Relaxed structures: P-31m BaSb2O6(10-11) on P3221 SiO2(10-10)

2 cells of BaSb2O6(10-11) on 3 of SiO2(10-10), with [1-210] along [0001]; the film is strained by +1.3% and −0.8% in the plane and −0.2% along its normal. The learned potential PET-MAD placed the film on the substrate, for up to three pairs of terminations. DFT then relaxed up to 6 Å on each side of the interface, with the rest of the substrate held and the rest of the film rigid, and the same atoms of each slab alone.

The interface (12 Ba, 162 O, 24 Sb and 45 Si atoms), relaxed in r2SCAN+rVV10:
243
Lattice="0 5.3827 0 -14.622 0 0 0 0 56" pbc="T T F"
O -10.149 4.505 6.857
O -5.275 4.505 6.857
O -0.401 4.505 6.857
Si -9.779 3.753 8.109
Si -4.905 3.753 8.109
Si -0.031 3.753 8.109
O -10.487 2.419 8.651
O -5.613 2.419 8.651
O -0.739 2.419 8.651
O -13.547 4.196 9.205
O -8.673 4.196 9.205
O -3.799 4.196 9.205
O -12.494 1.178 9.795
O -7.62 1.178 9.795
O -2.746 1.178 9.795
Si -11.027 1.794 10.04
Si -6.153 1.794 10.04
Si -1.279 1.794 10.04
Si -13.462 5.38 10.316
Si -8.588 5.38 10.316
Si -3.714 5.38 10.316
O -10.067 0.599 10.547
O -5.193 0.599 10.547
O -0.319 0.599 10.547
O -11.06 2.972 11.143
O -6.186 2.972 11.143
O -1.312 2.972 11.143
O -12.926 4.76 11.7
O -8.052 4.76 11.7
O -3.178 4.76 11.7
Si -12.003 3.579 12.303
Si -7.129 3.579 12.303
Si -2.255 3.579 12.303
O -12.946 2.396 12.867
O -8.072 2.396 12.867
O -3.198 2.396 12.867
O -11.078 4.193 13.468
O -6.204 4.193 13.468
O -1.33 4.193 13.468
O -10.093 1.19 14.036
O -5.219 1.19 14.036
O -0.345 1.19 14.036
Si -13.49 1.794 14.262
Si -8.616 1.794 14.262
Si -3.742 1.794 14.262
Si -11.053 0 14.562
Si -6.179 0 14.562
Si -1.305 0 14.562
O -12.53 0.604 14.788
O -7.656 0.604 14.788
O -2.782 0.604 14.788
O -13.515 2.984 15.356
O -8.641 2.984 15.356
O -3.767 2.984 15.356
O -10.51 4.779 15.954
O -5.636 4.779 15.954
O -0.762 4.779 15.954
Si -14.449 3.588 16.523
Si -9.575 3.588 16.523
Si -4.701 3.588 16.523
O -10.51 2.398 17.091
O -5.636 2.398 17.091
O -0.762 2.398 17.091
O -13.515 4.193 17.689
O -8.641 4.193 17.689
O -3.767 4.193 17.689
O -12.53 1.19 18.257
O -7.656 1.19 18.257
O -2.782 1.19 18.257
Si -11.053 1.794 18.483
Si -6.179 1.794 18.483
Si -1.305 1.794 18.483
Si -13.49 0 18.783
Si -8.616 0 18.783
Si -3.742 0 18.783
O -10.093 0.604 19.009
O -5.219 0.604 19.009
O -0.345 0.604 19.009
O -11.078 2.984 19.577
O -6.204 2.984 19.577
O -1.33 2.984 19.577
O -12.947 4.779 20.175
O -8.073 4.779 20.175
O -3.199 4.779 20.175
Si -12.012 3.588 20.744
Si -7.138 3.588 20.744
Si -2.264 3.588 20.744
O -12.947 2.398 21.312
O -8.073 2.398 21.312
O -3.199 2.398 21.312
O -11.078 4.193 21.91
O -6.204 4.193 21.91
O -1.33 4.193 21.91
O -10.093 1.19 22.478
O -5.219 1.19 22.478
O -0.345 1.19 22.478
Si -13.49 1.794 22.704
Si -8.616 1.794 22.704
Si -3.742 1.794 22.704
Si -11.057 0.004 23.003
Si -1.313 0.021 22.977
Si -6.155 5.366 23.028
O -12.54 0.608 23.244
O -7.631 0.608 23.226
O -2.8 0.58 23.195
O -13.437 3.08 23.677
O -8.737 2.916 23.867
O -3.829 2.873 23.918
O -5.562 4.747 24.417
O -10.522 4.794 24.396
O -0.719 4.876 24.372
Si -14.454 3.607 24.792
O -0.864 2.385 25.019
Si -9.755 3.501 24.994
Si -4.621 3.616 25.116
O -10.849 2.405 25.475
O -5.503 2.661 26.09
O -13.633 3.955 26.117
O -3.529 4.263 26.143
O -8.836 4.042 26.224
O -7.313 0.871 26.259
O -2.776 1.341 26.399
Si -1.266 1.887 26.482
Si -8.509 0.028 26.998
O -0.254 0.761 26.988
Si -11.167 1.788 26.973
O -12.25 0.524 27.055
Si -6.127 1.572 27.109
Si -3.438 0.113 27.174
Si -13.63 5.124 27.22
O -9.761 0.987 27.272
O -1.265 3.177 27.439
O -4.957 0.501 27.597
O -11.671 2.81 28.042
O -7.849 5.22 28.477
O -6.61 2.187 28.558
O -2.572 5.282 28.596
O -14.001 4.607 28.755
O -9.206 2.984 29.22
Sb -1.17 3.87 29.196
Sb -8.162 1.409 29.69
O -2.86 2.85 29.707
Ba -12.316 1.506 30.061
O -0.423 2.271 30.126
Ba -5.384 4.027 30.122
O -9.842 0.443 30.212
Sb -2.101 1.309 30.618
Sb -9.072 4.119 30.832
O -1.172 4.99 30.828
O -7.443 0.018 30.948
O -3.868 0.656 31.172
O -7.733 2.648 31.232
O -10.926 3.399 31.259
O -2.017 1.849 32.506
O -12.187 0.229 32.579
O -4.813 2.951 32.553
O -9.251 4.515 32.78
Sb -3.866 1.282 33.097
Sb -11.131 3.978 33.115
O -5.514 0.248 33.428
O -12.834 2.925 33.372
Ba -7.978 1.312 33.621
Ba -0.632 3.994 33.651
O -3.102 5.019 33.935
O -10.441 2.32 34.005
Sb -12.1 1.283 34.269
Sb -4.789 3.975 34.269
O -13.929 0.656 34.779
O -3.768 2.331 34.787
O -6.618 3.348 34.779
O -11.079 5.022 34.787
O -7.722 0.235 36.155
O -12.18 1.911 36.164
O -0.411 2.927 36.155
O -4.869 4.602 36.164
Sb -14.009 1.285 36.673
Sb -6.698 3.977 36.673
O -1.063 0.236 36.983
O -8.374 2.927 36.983
Ba -3.514 1.282 37.264
Ba -10.825 3.974 37.264
O -5.962 2.332 37.548
O -13.273 5.024 37.548
Sb -7.639 1.283 37.857
Sb -0.328 3.975 37.857
O -9.467 0.656 38.367
O -13.928 2.331 38.375
O -2.156 3.348 38.367
O -6.617 5.022 38.375
O -3.26 0.235 39.743
O -10.571 2.927 39.743
O -7.718 1.911 39.752
O -0.407 4.602 39.752
Sb -9.548 1.285 40.261
Sb -2.237 3.977 40.261
O -11.223 0.236 40.571
O -3.912 2.927 40.571
Ba -13.674 1.282 40.852
Ba -6.363 3.974 40.852
O -1.501 2.332 41.136
O -8.812 5.024 41.136
Sb -3.177 1.283 41.445
Sb -10.488 3.975 41.445
O -5.006 0.656 41.955
O -9.466 2.331 41.963
O -12.317 3.348 41.955
O -2.155 5.022 41.963
O -13.421 0.235 43.331
O -3.256 1.911 43.34
O -6.11 2.927 43.331
O -10.567 4.602 43.34
Sb -5.086 1.285 43.849
Sb -12.397 3.977 43.849
O -6.761 0.236 44.159
O -14.072 2.927 44.159
Ba -9.197 1.324 44.375
Ba -1.886 4.016 44.375
O -11.666 2.32 44.718
O -4.355 5.012 44.718
Sb -13.338 1.283 45.049
Sb -6.027 3.975 45.049
O -0.524 0.627 45.543
O -7.835 3.319 45.543
O -5.023 2.311 45.574
O -12.334 5.002 45.574
O -9.018 0.199 46.738
O -1.707 2.891 46.738
O -13.442 1.893 46.964
O -6.131 4.584 46.964
Sb -0.68 1.287 47.428
Sb -7.991 3.979 47.428
O -2.408 0.286 47.584
O -9.719 2.978 47.584
Ba -4.784 1.409 48.087
Ba -12.095 4.1 48.087
Sb -9.11 1.239 48.398
O -7.407 2.297 48.377
Sb -1.799 3.93 48.398
O -0.095 4.988 48.377
O -10.79 0.879 49.122
O -0.733 2.378 49.072
O -3.479 3.57 49.122
O -8.044 5.07 49.072

The strained slab of P-31m BaSb2O6(10-11) alone (12 Ba, 72 O and 24 Sb atoms), relaxed in r2SCAN+rVV10:
108
Lattice="0 5.3827 0 -14.622 0 0 0 0 33.6" pbc="T T F"
O -1.86 0.185 6.811
O -6.434 1.705 6.757
O -9.171 2.877 6.811
O -13.745 4.395 6.757
O -9.798 0.266 7.489
Sb -8.103 1.332 7.484
O -2.487 2.957 7.489
Sb -0.791 4.024 7.484
Ba -12.408 1.163 7.779
Ba -5.097 3.854 7.78
O -0.179 2.282 8.287
O -7.49 4.974 8.287
Sb -1.902 1.284 8.444
Sb -9.213 3.976 8.444
O -3.765 0.691 8.9
O -11.077 3.382 8.9
O -8.199 2.369 9.139
O -0.888 5.059 9.138
O -12.181 0.258 10.294
O -2.063 1.947 10.319
O -4.87 2.948 10.294
O -9.374 4.638 10.319
Sb -3.867 1.289 10.815
Sb -11.178 3.981 10.815
O -5.533 0.247 11.143
O -12.843 2.938 11.143
Ba -8.005 1.243 11.495
Ba -0.693 3.934 11.495
O -10.444 2.341 11.697
O -3.132 5.031 11.698
Sb -12.111 1.286 12.012
Sb -4.8 3.978 12.012
O -13.94 0.66 12.523
O -3.779 2.334 12.531
O -6.629 3.351 12.523
O -11.09 5.026 12.531
O -7.733 0.239 13.899
O -12.19 1.914 13.907
O -0.422 2.93 13.899
O -4.879 4.606 13.907
Sb -14.02 1.288 14.416
Sb -6.709 3.98 14.416
O -1.073 0.239 14.727
O -8.384 2.93 14.727
Ba -3.524 1.286 15.008
Ba -10.835 3.977 15.008
O -5.973 2.336 15.292
O -13.284 5.027 15.292
Sb -7.649 1.286 15.6
Sb -0.338 3.978 15.6
O -9.478 0.66 16.11
O -13.939 2.334 16.119
O -2.167 3.351 16.11
O -6.628 5.026 16.119
O -3.271 0.239 17.487
O -7.729 1.914 17.495
O -10.582 2.93 17.487
O -0.418 4.606 17.495
Sb -9.558 1.288 18.004
Sb -2.247 3.98 18.004
O -11.234 0.239 18.315
O -3.923 2.93 18.315
Ba -13.685 1.286 18.596
Ba -6.374 3.977 18.596
O -1.511 2.336 18.88
O -8.822 5.027 18.88
Sb -3.187 1.286 19.188
Sb -10.498 3.978 19.188
O -5.016 0.66 19.698
O -9.477 2.334 19.706
O -12.327 3.351 19.698
O -2.166 5.026 19.706
O -13.431 0.239 21.075
O -3.267 1.914 21.083
O -6.12 2.93 21.075
O -10.578 4.606 21.083
Sb -5.096 1.288 21.592
Sb -12.408 3.98 21.592
O -6.772 0.239 21.903
O -14.083 2.93 21.903
Ba -9.207 1.328 22.119
Ba -1.896 4.019 22.119
O -11.677 2.324 22.462
O -4.366 5.015 22.462
Sb -13.349 1.286 22.793
Sb -6.037 3.978 22.793
O -0.535 0.63 23.287
O -5.034 2.314 23.318
O -7.846 3.322 23.287
O -12.345 5.005 23.318
O -9.028 0.202 24.482
O -1.717 2.894 24.482
O -13.453 1.896 24.707
O -6.142 4.588 24.707
Sb -0.691 1.29 25.172
Sb -8.002 3.982 25.172
O -2.419 0.289 25.327
O -9.73 2.981 25.327
Ba -4.795 1.412 25.831
Ba -12.106 4.104 25.831
Sb -9.121 1.242 26.142
O -7.417 2.3 26.12
Sb -1.81 3.933 26.142
O -0.106 4.992 26.12
O -0.744 2.382 26.815
O -8.055 5.073 26.815
O -10.8 0.882 26.865
O -3.489 3.574 26.865

The interface (12 Ba, 162 O, 24 Sb and 45 Si atoms), relaxed in r2SCAN+rVV10:
243
Lattice="0 5.3827 0 -14.622 0 0 0 0 56" pbc="T T F"
O -13.638 3.945 7.062
O -8.764 3.945 7.062
O -3.89 3.945 7.062
O -11.87 0.761 7.3
O -6.996 0.761 7.3
O -2.122 0.761 7.3
Si -13.154 5.165 7.851
Si -8.28 5.165 7.851
Si -3.406 5.165 7.851
Si -10.784 1.584 8.069
Si -5.91 1.584 8.069
Si -1.036 1.584 8.069
O -14.216 1.032 8.157
O -9.342 1.032 8.157
O -4.468 1.032 8.157
O -11.064 2.802 9.013
O -6.19 2.802 9.013
O -1.316 2.802 9.013
O -12.652 4.863 9.415
O -7.778 4.863 9.415
O -2.904 4.863 9.415
Si -11.986 3.586 10.11
Si -7.112 3.586 10.11
Si -2.238 3.586 10.11
O -12.996 2.469 10.685
O -8.122 2.469 10.685
O -3.248 2.469 10.685
O -11.05 4.16 11.297
O -6.176 4.16 11.297
O -1.302 4.16 11.297
O -10.09 1.18 11.82
O -5.216 1.18 11.82
O -0.342 1.18 11.82
Si -13.493 1.802 12.065
Si -8.619 1.802 12.065
Si -3.745 1.802 12.065
Si -11.053 0 12.366
Si -6.179 0 12.366
Si -1.305 0 12.366
O -12.53 0.604 12.592
O -7.656 0.604 12.592
O -2.782 0.604 12.592
O -13.515 2.984 13.16
O -8.641 2.984 13.16
O -3.767 2.984 13.16
O -10.51 4.779 13.758
O -5.636 4.779 13.758
O -0.762 4.779 13.758
Si -14.449 3.588 14.326
Si -9.575 3.588 14.326
Si -4.701 3.588 14.326
O -10.51 2.398 14.895
O -5.636 2.398 14.895
O -0.762 2.398 14.895
O -13.515 4.193 15.492
O -8.641 4.193 15.492
O -3.767 4.193 15.492
O -12.53 1.19 16.061
O -7.656 1.19 16.061
O -2.782 1.19 16.061
Si -11.053 1.794 16.287
Si -6.179 1.794 16.287
Si -1.305 1.794 16.287
Si -13.49 0 16.587
Si -8.616 0 16.587
Si -3.742 0 16.587
O -10.093 0.604 16.813
O -5.219 0.604 16.813
O -0.345 0.604 16.813
O -11.078 2.984 17.381
O -6.204 2.984 17.381
O -1.33 2.984 17.381
O -12.947 4.779 17.979
O -8.073 4.779 17.979
O -3.199 4.779 17.979
Si -12.012 3.588 18.547
Si -7.138 3.588 18.547
Si -2.264 3.588 18.547
O -12.947 2.398 19.115
O -8.073 2.398 19.115
O -3.199 2.398 19.115
O -11.078 4.193 19.713
O -6.204 4.193 19.713
O -1.33 4.193 19.713
O -10.093 1.19 20.282
O -5.219 1.19 20.282
O -0.345 1.19 20.282
Si -13.49 1.794 20.508
Si -8.616 1.794 20.508
Si -3.742 1.794 20.508
Si -11.053 0 20.808
Si -6.179 0 20.808
Si -1.305 0 20.808
O -12.53 0.604 21.034
O -7.656 0.604 21.034
O -2.782 0.604 21.034
O -13.515 2.984 21.602
O -8.641 2.984 21.602
O -3.767 2.984 21.602
O -10.504 4.754 22.195
O -5.617 4.797 22.199
O -0.793 4.774 22.206
Si -14.449 3.595 22.738
Si -9.614 3.538 22.796
Si -4.704 3.593 22.767
O -0.711 2.311 23.172
O -5.668 2.442 23.349
O -10.58 2.393 23.426
O -13.523 4.208 23.892
O -3.766 4.189 23.942
O -8.74 4.069 24.044
O -7.607 0.961 24.281
O -2.777 1.247 24.36
Si -1.267 1.769 24.568
O -12.461 1.106 24.694
Si -6.252 1.727 24.672
Si -3.71 0.069 24.949
Si -11.022 1.816 24.885
Si -13.505 5.319 25.073
Si -8.584 5.316 25.056
O -5.173 0.65 25.215
O -0.355 0.61 25.204
O -9.976 0.68 25.374
O -1.296 3.11 25.492
O -6.591 2.77 25.825
O -11.079 2.988 26.023
O -3.002 4.939 26.319
O -13.162 4.516 26.413
O -7.97 4.848 26.487
Si -2.164 3.654 26.704
Si -12.22 3.412 27.14
Si -6.889 3.76 27.056
O -12.987 2.053 27.544
O -5.486 4.383 27.58
O -2.226 2.881 28.001
O -7.366 3.059 28.463
O -11.715 4.266 28.48
O -14.575 0.089 28.821
O -4.687 1.84 28.828
Sb -12.967 0.912 29.193
Sb -5.485 3.54 29.375
O -11.139 1.748 29.539
Ba -8.559 1.061 29.935
O -3.863 4.532 29.911
Ba -1.229 3.62 30.149
O -13.468 2.461 30.322
O -6.318 5.121 30.27
Sb -11.753 3.464 30.405
Sb -4.653 0.858 30.532
O -12.638 5.154 30.824
O -9.927 4.105 30.863
O -2.852 1.581 31.024
O -5.847 2.439 31.007
O -11.702 2.98 32.338
O -8.898 2.007 32.367
O -1.601 4.776 32.412
O -4.552 0.377 32.477
Sb -2.702 0.988 32.901
Sb -9.921 3.655 32.857
O -1.001 2.055 33.129
O -8.276 4.719 33.168
Ba -13.17 0.944 33.37
Ba -5.838 3.629 33.458
O -10.683 5.314 33.681
O -3.385 2.638 33.791
Sb -9.015 0.977 34.063
Sb -1.704 3.669 34.063
O -7.186 1.604 34.573
O -10.037 2.621 34.581
O -14.497 4.295 34.573
O -2.726 5.312 34.581
O -13.393 2.025 35.95
O -6.082 4.716 35.95
O -8.936 0.349 35.958
O -1.625 3.041 35.958
Sb -7.106 0.975 36.467
Sb -14.417 3.667 36.467
O -5.431 2.025 36.778
O -12.742 4.716 36.778
Ba -2.98 0.978 37.059
Ba -10.291 3.669 37.059
O -7.842 2.62 37.343
O -0.531 5.311 37.343
Sb -13.477 0.977 37.651
Sb -6.166 3.669 37.651
O -11.648 1.604 38.161
O -14.498 2.621 38.169
O -4.337 4.295 38.161
O -7.187 5.312 38.169
O -13.398 0.349 39.546
O -3.233 2.025 39.537
O -6.087 3.041 39.546
O -10.544 4.716 39.537
Sb -11.568 0.975 40.055
Sb -4.257 3.667 40.055
O -9.893 2.025 40.366
O -2.582 4.716 40.366
Ba -7.442 0.978 40.647
Ba -0.131 3.669 40.647
O -12.304 2.62 40.931
O -4.993 5.311 40.931
Sb -3.317 0.977 41.239
Sb -10.628 3.669 41.239
O -1.488 1.604 41.749
O -8.799 4.295 41.749
O -4.338 2.621 41.757
O -11.649 5.312 41.757
O -3.238 0.349 43.134
O -7.695 2.025 43.125
O -10.549 3.041 43.134
O -0.384 4.716 43.125
Sb -1.408 0.975 43.643
Sb -8.719 3.667 43.643
O -14.355 2.025 43.954
O -7.044 4.716 43.954
Ba -11.919 0.936 44.17
Ba -4.608 3.627 44.17
O -2.139 2.631 44.513
O -9.45 5.323 44.513
Sb -7.778 0.977 44.844
Sb -0.467 3.669 44.844
O -5.97 1.633 45.337
O -13.281 4.325 45.337
O -8.781 2.641 45.369
O -1.47 5.333 45.369
O -12.098 2.061 46.533
O -4.787 4.753 46.533
O -7.674 0.368 46.758
O -0.362 3.059 46.758
Sb -5.813 0.973 47.222
Sb -13.125 3.665 47.222
O -4.085 1.974 47.378
O -11.396 4.666 47.378
Ba -1.71 0.852 47.881
Ba -9.021 3.543 47.881
Sb -12.006 1.022 48.193
O -6.398 2.655 48.171
Sb -4.695 3.713 48.193
O -13.709 5.346 48.171
O -10.326 1.382 48.916
O -13.072 2.574 48.866
O -3.015 4.073 48.916
O -5.761 5.265 48.866
